Relaxed crystal structures

CuGeTeO6 (Pc), relaxed in r2SCAN:
{"group": "Pn", "cell": {"a": 4.551, "b": 4.553, "c": 8.973, "beta": 91.75}, "sites": [["Cu", "2a", 0, 0.2492, 0], ["Ge", "2a", -0.0002, 0.2621, 0.3308], ["Te", "2a", 0.0014, 0.2388, 0.667], ["O", "2a", 0.3138, 0.5614, 0.9985], ["O", "2a", 0.6868, 0.9357, 0.9951], ["O", "2a", 0.3016, 0.562, 0.3278], ["O", "2a", 0.7062, 0.9723, 0.3204], ["O", "2a", 0.3013, 0.5334, 0.6795], ["O", "2a", 0.6961, 0.9344, 0.672]]}

MnGeTeO6 (P42nm), relaxed in r2SCAN:
{"group": "P4_2nm", "cell": {"a": 4.607, "c": 9.136}, "sites": [["Mn", "2a", 0, 0, 0], ["Ge", "2a", 0, 0, 0.3311], ["Te", "2a", 0, 0, 0.6669], ["O", "4c", 0.3155, 0.3155, 0.996], ["O", "4c", 0.2939, 0.2939, 0.3225], ["O", "4c", 0.3, 0.3, 0.6773]]}

Li2GeTeO6 (C2), relaxed in r2SCAN:
{"group": "C2", "cell": {"a": 5.082, "b": 8.674, "c": 5.309, "beta": 113.76}, "sites": [["Li", "4c", 0.1629, 0.003, 0.3611], ["Ge", "2a", 0, 0.3343, 0], ["Te", "2a", 0, 0.6729, 0], ["O", "4c", 0.719, 1.002, 0.2262], ["O", "4c", 0.2704, 0.1859, 0.2129], ["O", "4c", 0.2769, 0.8237, 0.2128]]}
